Relaxed structures from a DFT study of interstitial H in amorphous Ga-Zn oxide (Ga:Zn = 1:5)

They can include metastable forms and reference structures, such as a clean host or a free molecule. Learned potentials proposed many of the starting structures, and made any amorphous part.

A periodic cell (Ga12HO78Zn60, charge -1), relaxed in r2SCAN:
151
Lattice="12.4306 0 0 0 12.4306 0 0 0 12.4306" pbc="T T T"
O 10.895 1.391 0.272
O 4.387 3.096 0.313
O 6.353 6.872 0.361
O 9.359 6.635 0.681
Ga 7.91 7.758 0.685
Zn 5.739 1.606 0.8
Zn 6.461 5.011 0.788
O 5.501 10.316 0.789
Zn 12.39 7.363 0.946
Zn 0.256 1.363 1
Zn 2.916 2.023 0.975
H 4.48 3.833 0.994
Ga 3.877 11.143 0.959
Zn 9.99 2.929 1.055
O 0.886 9.078 1.058
Zn 10.128 12.231 1.2
O 4.165 0.541 1.393
O 10.184 10.164 1.438
O 3.923 7.786 1.915
Zn 12.074 10.217 1.974
O 12.172 12.217 1.996
O 1.47 2.53 2.072
O 11.206 4.068 2.169
O 4.979 4.841 2.163
Zn 10.32 5.849 2.19
Zn 5.466 8.953 2.231
O 7.521 8.632 2.264
O 8.491 12.089 2.251
Zn 0.704 4.302 2.409
Zn 2.37 8.861 2.408
O 3.065 10.692 2.526
O 1.924 5.739 2.649
O 11.64 7.173 2.648
O 6.207 1.792 2.746
Ga 3.751 6.169 2.727
Zn 8.616 10.225 2.718
O 8.976 2.606 2.786
Ga 7.929 1.122 3.137
Zn 4.703 0.591 3.215
Zn 5.589 3.547 3.461
O 9.025 5.987 3.658
Zn 0.658 6.805 3.823
Zn 8.008 7.603 3.844
Ga 12.396 12.384 3.826
Zn 11.076 2.882 3.93
Zn 8.53 4.115 3.937
Zn 2.033 2.368 3.993
O 12.186 10.504 4.032
O 5.321 9.57 4.07
O 1.851 8.251 4.257
O 1.605 0.555 4.352
O 10.975 0.97 4.419
O 0.542 3.577 4.396
Zn 3.81 10.685 4.374
O 3.881 3.024 4.45
O 4.197 6.401 4.582
O 8.888 9.256 4.639
Zn 10.663 9.655 4.745
O 7.85 0.462 4.895
O 6.847 3.968 4.899
O 4.827 0.099 4.985
O 10.105 3.998 5.235
Zn 10.249 5.937 5.213
Zn 5.264 8.123 5.25
Zn 1.005 9.566 5.45
Zn 3.986 4.683 5.51
O 6.999 7.263 5.494
O 12.21 6.173 5.571
Zn 9.639 0.518 5.712
Zn 2.701 7.177 5.805
O 2.577 10.707 5.845
Ga 0.677 4.535 5.939
Ga 6.426 0.098 5.989
Zn 4.429 1.915 5.953
Zn 6.576 5.525 6.123
Zn 1.879 0.047 6.221
O 2.32 5.229 6.369
O 11.625 9.389 6.429
Zn 7.657 3.008 6.527
Zn 8.351 8.309 6.501
O 9.747 6.975 6.8
O 6.142 1.785 6.906
O 9.272 2.011 6.905
O 2.887 1.556 6.982
Zn 10.561 3.431 7.049
Zn 11.665 7.556 7.023
O 4.518 8.206 7.048
O 0.11 12.422 7.025
O 1.695 8.299 7.06
O 4.917 4.83 7.303
Zn 3.211 9.628 7.327
Zn 11.328 11.053 7.293
O 6.334 11.301 7.29
O 0.151 3.454 7.36
O 7.756 4.753 7.521
O 9.504 11.631 7.467
Zn 0.097 1.545 8.108
Zn 3.207 4.94 8.215
Zn 9.297 5.74 8.274
O 7.688 8.833 8.271
Zn 7.916 10.764 8.277
Zn 9.473 0.925 8.496
Zn 5.697 8.168 8.514
Ga 3.244 1.579 8.748
O 10.517 4.355 8.748
Zn 6.306 4.986 8.813
O 11.97 6.979 8.843
Zn 1.438 7.67 8.813
Zn 0.054 4.915 8.933
O 3.496 10.664 8.907
Zn 5.231 11.543 8.903
Zn 6.263 1.954 8.952
O 1.864 5.792 9.199
O 1.567 1.116 9.427
O 4.732 0.886 9.452
O 7.966 1.309 9.545
O 11.071 1.408 9.473
O 3.064 3.276 9.636
O 6.393 6.718 9.648
Zn 8.015 7.868 9.959
O 6.102 3.563 10.101
O 6.842 11.195 10.121
O 9.459 6.559 10.167
Zn 10.681 3.152 10.324
Ga 1.485 2.675 10.546
Ga 11.214 7.222 10.507
O 1.904 8.55 10.515
O 4.986 8.823 10.474
Ga 3.356 9.685 10.456
O 0.12 3.788 10.579
Zn 4.393 4.031 10.934
Ga 7.816 0.144 10.954
Zn 11.109 0.209 11.015
Zn 1.766 12.254 10.975
Zn 1.937 6.29 11.127
O 11.126 8.927 11.071
O 0.108 11.424 11.236
Zn 5.157 7.005 11.273
O 3.727 5.755 11.456
Zn 6.297 9.941 11.53
O 9.391 11.77 11.477
O 8.02 8.911 11.649
Zn 0.493 9.584 11.552
Zn 7.387 3.264 11.657
O 9.396 3.582 11.698
Zn 8.985 5.422 11.701
O 0.081 6.52 11.697
O 3.08 11.022 11.728
Zn 9.747 9.897 11.949
O 1.688 1.553 11.999
O 7.212 1.364 12.173

A periodic cell (Ga12HO78Zn60, charge -1), relaxed in HSE06:
151
Lattice="12.4306 0 0 0 12.4306 0 0 0 12.4306" pbc="T T T"
O 10.896 1.384 0.283
O 4.384 3.1 0.324
O 6.352 6.871 0.357
O 9.345 6.63 0.684
Ga 7.902 7.753 0.687
Zn 5.745 1.619 0.802
Zn 6.45 5.014 0.803
O 5.499 10.314 0.79
Zn 12.394 7.385 0.93
Zn 0.259 1.355 1.006
Zn 2.92 2.007 0.966
Zn 9.992 2.931 1.047
H 4.471 3.832 1.005
Ga 3.883 11.144 0.953
O 0.88 9.095 1.059
Zn 10.124 12.229 1.211
O 4.175 0.536 1.388
O 10.18 10.169 1.439
O 3.916 7.78 1.923
Zn 12.065 10.222 1.989
O 12.169 12.22 2.01
O 1.482 2.521 2.072
O 11.206 4.067 2.163
O 4.961 4.837 2.174
Zn 10.321 5.853 2.187
Zn 5.457 8.956 2.235
O 7.519 8.624 2.261
O 8.487 12.091 2.262
Zn 0.709 4.286 2.402
Zn 2.373 8.869 2.407
O 3.084 10.694 2.522
O 1.921 5.731 2.648
O 11.644 7.168 2.627
O 6.217 1.793 2.744
Ga 3.74 6.168 2.733
Zn 8.61 10.221 2.715
O 8.974 2.608 2.782
Ga 7.937 1.126 3.141
Zn 4.739 0.577 3.202
Zn 5.579 3.542 3.469
O 9.032 5.989 3.656
Zn 0.652 6.803 3.807
Zn 8.018 7.608 3.845
Ga 12.387 12.383 3.836
Zn 11.076 2.884 3.93
Zn 8.537 4.12 3.933
Zn 2.027 2.365 3.995
O 12.177 10.509 4.042
O 5.316 9.557 4.075
O 1.838 8.248 4.253
O 1.587 0.559 4.363
O 10.973 0.971 4.424
O 0.542 3.579 4.394
Zn 3.814 10.679 4.379
O 3.88 3.022 4.464
O 4.185 6.399 4.585
O 8.896 9.262 4.631
Zn 10.67 9.646 4.774
O 7.85 0.469 4.896
O 6.853 3.971 4.889
O 4.845 0.092 4.974
O 10.106 3.997 5.235
Zn 10.249 5.931 5.212
Zn 5.267 8.112 5.258
Zn 3.97 4.686 5.514
O 7.003 7.258 5.489
Zn 1.012 9.567 5.454
O 12.209 6.17 5.565
Zn 9.635 0.528 5.719
Zn 2.685 7.176 5.8
O 2.579 10.709 5.846
Zn 4.423 1.89 5.946
Ga 0.669 4.534 5.932
Ga 6.432 0.103 5.992
Zn 6.582 5.52 6.118
Zn 1.868 0.043 6.226
O 2.306 5.227 6.367
O 11.633 9.39 6.446
Zn 7.65 3.011 6.525
Zn 8.344 8.3 6.501
O 9.747 6.973 6.794
O 6.14 1.785 6.901
O 9.269 2.018 6.91
O 2.892 1.546 6.988
Zn 10.561 3.432 7.049
Zn 11.657 7.551 7.02
O 0.109 12.415 7.043
O 4.53 8.218 7.052
O 1.707 8.305 7.063
O 4.911 4.841 7.298
Zn 3.218 9.632 7.324
Zn 11.336 11.043 7.334
O 6.341 11.317 7.295
O 0.146 3.454 7.35
O 7.755 4.755 7.522
O 9.513 11.631 7.477
Zn 0.097 1.539 8.119
Zn 3.195 4.933 8.207
Zn 9.298 5.741 8.273
O 7.698 8.839 8.271
Zn 7.915 10.77 8.28
Zn 9.473 0.931 8.495
Zn 5.703 8.182 8.521
Ga 3.243 1.584 8.748
O 10.524 4.364 8.742
Zn 6.3 4.993 8.805
O 11.969 6.989 8.84
Zn 1.433 7.675 8.812
Zn 0.056 4.916 8.931
O 3.509 10.657 8.911
Zn 5.235 11.55 8.909
Zn 6.262 1.95 8.956
O 1.86 5.798 9.19
O 4.726 0.891 9.447
O 1.574 1.124 9.43
O 7.957 1.282 9.536
O 11.066 1.412 9.476
O 3.062 3.275 9.638
O 6.397 6.724 9.641
Zn 8.016 7.87 9.961
O 6.102 3.568 10.088
O 6.837 11.191 10.133
O 9.468 6.569 10.162
Zn 10.692 3.163 10.316
Ga 1.489 2.672 10.546
Ga 11.219 7.232 10.5
O 1.904 8.563 10.507
O 4.981 8.821 10.48
Ga 3.358 9.686 10.456
O 0.133 3.787 10.574
Zn 4.396 4.018 10.94
Ga 7.814 0.136 10.954
Zn 11.103 0.213 11.021
Zn 1.767 12.255 10.975
Zn 1.938 6.286 11.113
O 11.127 8.928 11.075
O 0.108 11.428 11.207
Zn 5.16 6.998 11.268
O 3.729 5.749 11.435
Zn 0.494 9.594 11.545
Zn 6.296 9.929 11.534
O 9.388 11.769 11.471
Zn 7.394 3.251 11.642
O 9.401 3.588 11.688
Zn 9.004 5.429 11.694
O 0.078 6.525 11.688
O 8.022 8.905 11.655
O 3.082 11.02 11.729
O 1.685 1.554 11.997
Zn 9.745 9.898 11.951
O 7.199 1.356 12.158

A periodic cell (Ga12HO78Zn60, charge -1), relaxed in r2SCAN:
151
Lattice="12.4306 0 0 0 12.4306 0 0 0 12.4306" pbc="T T T"
O 4.947 3.218 0.288
Zn 4.966 5.261 0.465
O 9.625 6.741 0.694
Ga 8.024 7.61 0.717
Zn 5.88 1.633 0.808
Zn 3.141 2.645 0.822
O 5.533 10.354 0.829
Zn 0.423 1.456 0.951
Ga 3.958 11.323 0.982
Zn 10.1 2.916 1.115
Zn 0.498 7.127 1.146
O 0.833 9.06 1.161
Zn 10.109 11.988 1.28
O 4.24 0.691 1.389
O 9.99 9.94 1.488
O 11.854 0.102 1.909
O 3.834 7.916 1.986
O 1.653 2.652 2.058
O 7.364 8.412 2.225
Zn 11.665 9.393 2.242
O 11.23 4.152 2.269
Zn 10.442 5.97 2.254
Zn 5.381 9.066 2.306
O 8.444 12.016 2.292
O 4.798 5.119 2.364
Zn 0.742 4.299 2.454
O 1.696 5.995 2.512
Zn 2.321 9.089 2.465
O 3.163 10.824 2.565
O 11.659 7.419 2.727
O 6.287 1.888 2.799
O 9.058 2.577 2.789
Zn 8.431 10.141 2.772
Ga 3.554 6.373 2.893
Ga 7.965 1.113 3.145
Zn 4.74 0.708 3.189
Zn 5.53 3.651 3.366
O 9.113 6.005 3.719
Ga 12.223 12.364 3.692
Zn 2.046 2.28 3.941
Zn 8.585 4.119 3.906
Zn 7.958 7.528 3.866
Zn 11.106 2.879 4.015
Zn 0.57 6.915 4
O 11.985 10.493 3.964
O 5.327 9.613 4.159
O 1.439 0.503 4.276
O 1.811 8.339 4.326
O 0.609 3.581 4.432
Zn 3.823 10.775 4.441
O 10.942 0.976 4.53
O 3.854 3.07 4.452
O 8.783 9.234 4.607
O 3.972 6.48 4.728
O 6.863 4.014 4.801
O 7.856 0.415 4.892
Zn 10.519 9.68 4.932
O 4.824 0.125 4.95
O 10.089 3.978 5.308
Zn 10.247 5.919 5.348
Zn 5.219 8.178 5.346
Zn 0.913 9.696 5.375
O 6.945 7.265 5.513
Zn 3.882 4.689 5.561
O 12.226 6.149 5.652
Zn 9.602 0.485 5.783
Zn 4.392 1.924 5.921
O 2.503 10.724 5.868
Ga 6.414 0.1 5.966
Ga 0.681 4.495 6.002
Zn 2.649 7.242 6.011
Zn 6.52 5.506 6.073
Zn 1.739 0.08 6.157
Zn 7.619 3.049 6.433
O 11.639 9.426 6.47
O 2.271 5.212 6.606
Zn 8.325 8.166 6.576
O 6.122 1.805 6.84
O 2.837 1.513 6.909
O 9.869 7.018 6.928
O 9.126 1.953 6.968
Zn 10.424 3.347 7.133
O 4.394 8.239 7.099
O 0.112 0.011 7.176
O 4.972 4.88 7.226
Zn 11.9 7.588 7.159
O 1.556 8.226 7.268
O 6.353 11.349 7.314
O 0.014 3.445 7.375
O 7.796 4.793 7.442
Zn 3.045 9.663 7.394
Zn 11.344 11.071 7.412
O 9.499 11.605 7.538
Zn 7.91 10.699 8.249
Zn 0.113 1.548 8.295
Zn 3.294 4.983 8.313
Zn 9.302 5.706 8.331
O 7.602 8.786 8.283
Zn 9.454 0.921 8.573
Zn 5.577 8.155 8.579
Ga 3.228 1.572 8.671
Zn 6.345 4.97 8.747
Zn 6.268 1.863 8.828
Zn 12.164 4.8 8.828
O 10.302 4.172 8.907
O 3.535 10.652 8.934
Zn 5.251 11.516 8.939
O 12.198 6.757 8.989
Zn 1.638 7.63 9.102
O 4.726 0.872 9.386
O 3.234 3.316 9.391
O 1.622 1.249 9.534
O 11.028 1.39 9.533
O 7.935 1.219 9.682
O 2.842 6.228 9.738
O 6.324 6.671 9.659
Zn 7.979 7.813 9.946
O 6.258 3.49 9.98
O 9.519 6.604 10.161
O 6.857 11.069 10.189
O 0.291 3.884 10.419
O 4.843 8.687 10.53
Ga 3.31 9.752 10.527
Ga 11.283 7.213 10.606
O 1.765 8.821 10.586
Ga 1.759 2.824 10.735
Zn 10.862 3.07 10.652
Zn 4.499 3.816 10.887
Zn 4.495 6.696 10.898
O 11.125 8.963 10.982
Zn 11.168 0.262 11.138
Zn 7.71 2.793 11.084
Zn 1.821 12.326 11.058
Ga 7.839 12.38 11.076
Zn 1.543 5.532 11.157
O 0.155 11.502 11.327
H 6.689 6.277 11.571
Zn 6.188 9.771 11.565
Zn 9.08 5.488 11.744
O 7.936 8.779 11.694
Zn 0.416 9.671 11.721
O 9.477 11.724 11.678
O 9.273 3.643 11.81
O 3.192 11.125 11.756
O 2.611 4.126 11.864
O 0.018 6.444 11.854
Zn 9.709 9.762 11.952
O 1.912 1.537 12.094
O 7.402 1.244 12.278
O 11.227 1.895 12.343
O 7.146 6.056 12.408

A periodic cell (Ga12HO78Zn60, charge -1), relaxed in HSE06:
151
Lattice="12.4306 0 0 0 12.4306 0 0 0 12.4306" pbc="T T T"
O 4.937 3.212 0.285
Zn 4.949 5.252 0.48
O 9.61 6.737 0.696
Ga 8.018 7.61 0.715
Zn 5.878 1.638 0.807
Zn 3.13 2.633 0.815
O 5.527 10.348 0.827
Zn 0.417 1.452 0.957
Ga 3.961 11.318 0.977
Zn 10.099 2.936 1.109
Zn 0.498 7.139 1.135
O 0.833 9.067 1.153
Zn 10.102 11.982 1.288
O 4.25 0.676 1.387
O 9.991 9.94 1.488
O 11.853 0.093 1.915
O 3.832 7.903 1.985
O 1.648 2.647 2.063
O 7.364 8.406 2.222
Zn 11.673 9.403 2.239
O 11.228 4.159 2.268
Zn 10.438 5.981 2.254
Zn 5.373 9.063 2.306
O 8.442 12.019 2.304
O 4.781 5.108 2.378
Zn 0.742 4.294 2.452
O 1.693 5.993 2.507
Zn 2.325 9.086 2.456
O 3.174 10.817 2.56
O 11.662 7.424 2.714
O 6.295 1.887 2.796
O 9.054 2.581 2.784
Zn 8.434 10.135 2.768
Ga 3.547 6.37 2.897
Ga 7.971 1.119 3.146
Zn 4.773 0.692 3.179
Zn 5.525 3.646 3.384
O 9.117 6.01 3.721
Ga 12.222 12.362 3.694
Zn 2.036 2.284 3.945
Zn 8.593 4.125 3.903
Zn 7.963 7.534 3.867
Zn 11.111 2.885 4.019
Zn 0.57 6.918 3.983
O 11.98 10.495 3.968
O 5.318 9.599 4.159
O 1.428 0.508 4.283
O 1.806 8.338 4.325
O 0.61 3.593 4.435
Zn 3.825 10.769 4.442
O 10.944 0.977 4.526
O 3.854 3.067 4.47
O 8.794 9.236 4.603
O 3.962 6.478 4.726
O 6.873 4.014 4.8
O 4.843 0.117 4.943
O 7.858 0.427 4.893
Zn 10.528 9.675 4.945
O 10.09 3.979 5.309
Zn 10.25 5.917 5.347
Zn 5.22 8.164 5.344
Zn 0.916 9.693 5.378
O 6.947 7.26 5.512
Zn 3.869 4.695 5.568
O 12.229 6.154 5.643
Zn 9.603 0.501 5.783
Zn 4.392 1.899 5.917
O 2.502 10.726 5.866
Ga 6.423 0.106 5.968
Ga 0.676 4.503 6
Zn 2.646 7.246 6.015
Zn 6.528 5.499 6.074
Zn 1.732 0.079 6.162
Zn 7.619 3.05 6.436
O 11.64 9.429 6.482
O 2.26 5.216 6.608
Zn 8.321 8.158 6.579
O 6.126 1.803 6.84
O 2.848 1.499 6.919
O 9.868 7.015 6.924
O 9.131 1.957 6.972
Zn 10.429 3.348 7.134
O 4.394 8.244 7.095
O 0.11 0.006 7.187
O 4.969 4.889 7.224
Zn 11.9 7.587 7.157
O 1.558 8.236 7.27
O 6.364 11.365 7.318
O 0.014 3.452 7.367
O 7.794 4.793 7.448
Zn 3.048 9.669 7.392
Zn 11.354 11.06 7.45
O 9.51 11.602 7.55
Zn 0.119 1.54 8.307
Zn 3.289 4.981 8.312
Zn 9.304 5.709 8.331
O 7.611 8.793 8.282
Zn 7.911 10.704 8.253
Zn 9.456 0.922 8.571
Zn 5.579 8.159 8.577
Ga 3.23 1.578 8.675
Zn 6.341 4.973 8.747
Zn 6.272 1.859 8.832
Zn 12.161 4.794 8.83
O 10.305 4.178 8.9
O 3.548 10.649 8.933
Zn 5.255 11.525 8.941
O 12.192 6.757 8.985
Zn 1.627 7.63 9.102
O 4.726 0.879 9.383
O 3.235 3.316 9.393
O 1.632 1.257 9.539
O 11.027 1.395 9.534
O 6.328 6.677 9.649
O 7.939 1.21 9.683
O 2.828 6.226 9.733
Zn 7.975 7.815 9.949
O 6.267 3.489 9.973
O 9.521 6.608 10.159
O 6.859 11.075 10.197
O 0.296 3.88 10.415
O 4.842 8.694 10.528
Ga 3.315 9.757 10.523
Ga 11.283 7.215 10.6
O 1.771 8.834 10.571
Ga 1.759 2.821 10.739
Zn 10.868 3.068 10.656
Zn 4.505 3.796 10.886
Zn 4.486 6.704 10.896
O 11.122 8.959 10.976
Zn 11.166 0.267 11.141
Zn 7.716 2.783 11.08
Zn 1.82 12.325 11.062
Ga 7.843 12.38 11.077
Zn 1.542 5.521 11.151
O 0.152 11.501 11.3
H 6.673 6.273 11.578
Zn 6.189 9.77 11.565
Zn 9.068 5.496 11.74
O 7.938 8.778 11.697
Zn 0.417 9.673 11.703
O 9.476 11.726 11.679
O 9.274 3.651 11.801
O 0.02 6.45 11.843
O 3.193 11.12 11.756
O 2.601 4.114 11.867
Zn 9.71 9.763 11.953
O 1.899 1.533 12.093
O 7.391 1.24 12.269
O 11.222 1.893 12.352
O 7.145 6.064 12.404

A periodic cell (Ga12O78Zn60), relaxed in r2SCAN:
150
Lattice="12.4306 0 0 0 12.4306 0 0 0 12.4306" pbc="T T T"
O 5.085 3.204 0.26
O 9.512 6.724 0.674
Ga 7.868 7.541 0.724
Zn 3.193 2.785 0.842
Zn 5.713 4.96 0.764
Zn 5.883 1.522 0.863
O 5.582 10.552 0.923
Zn 0.445 1.567 0.956
Ga 3.932 11.399 1.038
Zn 10.095 2.965 1.118
Zn 0.498 7.134 1.126
O 0.869 9.057 1.16
Zn 10.15 11.993 1.305
O 4.175 0.779 1.461
O 10.02 9.957 1.518
O 11.879 0.192 1.9
O 3.896 7.89 1.974
O 1.691 2.748 2.054
Zn 10.383 6.012 2.221
Zn 11.702 9.392 2.225
O 11.199 4.192 2.294
O 7.344 8.431 2.255
Zn 5.375 9.145 2.274
O 8.481 12.015 2.318
O 4.795 4.982 2.409
Zn 0.697 4.34 2.486
O 1.713 6.003 2.466
Zn 2.363 9.062 2.457
O 3.165 10.815 2.601
O 11.658 7.413 2.703
Zn 8.417 10.13 2.731
O 6.305 1.847 2.832
O 9.064 2.577 2.798
Ga 3.575 6.316 2.81
Ga 7.996 1.099 3.182
Zn 4.718 0.718 3.251
Zn 5.553 3.567 3.491
O 9.089 6.028 3.743
Ga 12.257 12.39 3.673
Zn 2.058 2.297 3.928
Zn 8.626 4.123 3.911
Zn 7.927 7.544 3.901
O 12.044 10.515 3.929
Zn 11.109 2.868 4.031
Zn 0.584 6.927 3.969
O 5.357 9.643 4.139
O 1.472 0.518 4.266
O 1.837 8.332 4.329
O 0.611 3.578 4.434
O 10.961 0.966 4.536
O 3.867 3.029 4.5
Zn 3.836 10.766 4.483
O 8.828 9.218 4.643
O 3.97 6.44 4.652
O 6.913 4.003 4.835
O 7.888 0.413 4.931
Zn 10.572 9.726 4.853
O 4.843 0.105 4.996
Zn 5.129 8.072 5.098
O 10.112 3.982 5.324
Zn 10.288 5.919 5.327
Zn 0.939 9.696 5.373
Zn 3.902 4.687 5.547
O 12.262 6.158 5.627
O 6.924 7.324 5.619
Zn 9.642 0.487 5.815
O 2.513 10.72 5.906
Ga 6.442 0.075 5.992
Zn 4.404 1.891 5.975
Ga 0.689 4.499 5.997
Zn 2.639 7.233 5.994
Zn 1.727 0.074 6.147
Zn 6.593 5.506 6.069
O 11.646 9.433 6.435
Zn 7.655 3.031 6.457
Zn 8.529 8.266 6.471
O 2.288 5.219 6.586
O 2.836 1.478 6.928
O 6.15 1.79 6.864
O 9.93 6.998 6.923
O 4.346 8.219 6.914
O 9.168 1.962 6.995
Zn 11.921 7.596 7.149
O 0.116 0.024 7.186
Zn 10.443 3.375 7.162
O 4.993 4.887 7.197
O 1.553 8.217 7.287
O 6.374 11.322 7.343
O 0.038 3.469 7.393
Zn 3.06 9.644 7.428
Zn 11.368 11.061 7.403
O 7.831 4.789 7.461
O 9.534 11.624 7.567
Zn 5.96 8.09 7.824
O 7.749 8.792 8.209
Zn 0.121 1.553 8.311
Zn 3.297 4.946 8.271
Zn 9.321 5.738 8.346
Zn 7.954 10.727 8.282
Zn 9.493 0.935 8.601
Ga 3.23 1.511 8.681
Zn 6.348 4.958 8.714
Zn 6.289 1.83 8.837
Zn 12.191 4.829 8.833
O 10.333 4.204 8.94
O 12.176 6.779 9.02
O 3.64 10.512 9.003
Zn 5.286 11.477 8.986
Zn 1.576 7.679 9.136
O 3.263 3.29 9.344
O 6.218 6.81 9.345
O 4.741 0.849 9.413
O 1.626 1.256 9.562
O 11.051 1.434 9.567
O 7.952 1.217 9.698
O 2.892 6.251 9.695
O 6.27 3.515 9.975
Zn 7.857 7.839 9.983
O 9.426 6.623 10.168
Zn 4.516 7.096 10.232
O 6.904 11.047 10.201
O 0.365 3.952 10.438
Ga 11.213 7.19 10.637
O 1.751 8.845 10.614
Ga 1.815 2.876 10.702
Zn 10.871 3.135 10.666
Ga 3.293 9.793 10.668
Zn 4.535 3.619 10.862
O 4.755 8.75 11.047
O 11.101 8.941 11.031
Zn 7.723 2.762 11.093
Zn 1.778 12.403 11.145
Ga 7.871 12.366 11.091
Zn 11.166 0.308 11.176
Zn 1.571 5.559 11.176
O 0.14 11.531 11.386
Zn 8.841 5.504 11.727
O 7.9 8.776 11.732
Zn 0.379 9.685 11.728
Zn 6.218 9.854 11.685
O 9.499 11.722 11.709
O 9.236 3.676 11.82
O 2.808 4.225 11.783
O 0.022 6.442 11.846
O 3.162 11.224 11.818
Zn 9.676 9.73 12.001
O 1.961 1.663 12.104
O 7.377 1.223 12.275
O 11.253 1.983 12.336
O 6.952 6.081 12.419
